Relaxed structures from a DFT study of an ordered monolayer of the alcohol C12H26O (R-OH → RO* + H*, R = dodecyl, H* on a surface anion) on bare α-Al2O3(0001)

They can include metastable forms, forms that only their symmetry keeps from distorting, and reference structures, such as a clean host or a free molecule. Many lattices were held, and may come from another functional. Learned potentials proposed many of the starting structures, and made any amorphous part.

A slab (16 Al, 12 C, 26 H and 25 O atoms), relaxed in rev-vdW-DF2 with the first 10 atoms held:
79
Lattice="2.6948 7.7793 0 -4.4914 1.5559 0 0 0 42" pbc="T T F"
Al -4.49 1.556 1
Al -0.897 4.668 1
O -1.574 0.59 1.137
O -3.192 2.625 1.137
O -0.621 3.009 1.137
O -2.472 5.258 1.137
O 0.401 5.737 1.137
O -1.519 7.677 1.137
Al -3.592 4.149 2.002
Al 0.001 7.261 2.002
Al -1.796 2.072 2.302
Al -2.693 6.744 2.299
O -0.21 1.624 3.297
O -2.188 3.669 3.307
O 0.619 4.044 3.307
O -1.117 6.285 3.295
O 1.396 6.778 3.297
O -0.287 8.719 3.3
Al -0.007 0.003 4.199
Al -0.895 4.67 4.185
Al -3.587 4.139 4.618
Al 0.005 7.273 4.634
O -1.373 0.48 5.483
O -3.362 2.534 5.535
O -0.605 3.2 5.53
O -2.289 5.155 5.533
O 0.184 5.628 5.509
O -1.523 7.872 5.485
Al 1.765 5.229 6.433
Al -1.797 2.02 6.528
Al -0.864 4.64 6.782
Al -1.786 9.277 6.814
O 1.547 6.632 7.63
O -2.952 1.095 7.654
O -0.414 1.468 7.706
O -1.977 3.57 7.71
O 0.678 4.225 7.673
O -1.227 6.233 7.738
Al -3.594 4.088 7.807
Al 0.161 7.362 8.402
H -1.795 6.117 8.534
H -1.682 5.033 10.1
H 0.848 5.241 10.096
O -0.036 7.146 10.103
C 0.204 5.889 10.728
H -0.312 3.13 10.947
H -2.798 2.905 11.032
C -1.098 5.152 11.037
C -0.901 3.763 11.642
H -1.714 5.779 11.707
H 0.762 6.06 11.67
H -1.518 1.02 12.039
C -2.224 3.067 11.969
H -1.271 8.619 12.215
H -2.838 3.744 12.594
H -0.295 3.848 12.565
C -2.059 1.731 12.691
C -0.695 8.89 13.121
H -2.47 6.833 13.529
H 0.095 6.911 13.473
H -1.423 1.887 13.585
H -3.99 1.868 13.66
C -0.525 7.655 14.006
C -1.841 6.997 14.426
H -1.054 4.988 14.484
H 0.911 3.282 14.652
H 0.05 7.929 14.913
C -1.638 5.661 15.141
H 2.076 6.132 15.073
H -2.14 2.955 15.471
C -2.936 4.959 15.545
H -0.169 1.182 15.73
H -1.012 5.818 16.041
C -2.701 3.588 16.182
H 0.986 4.046 16.243
C -3.989 2.877 16.594
H -3.783 1.881 17.019
H -2.043 3.707 17.063
H -0.051 1.904 17.35
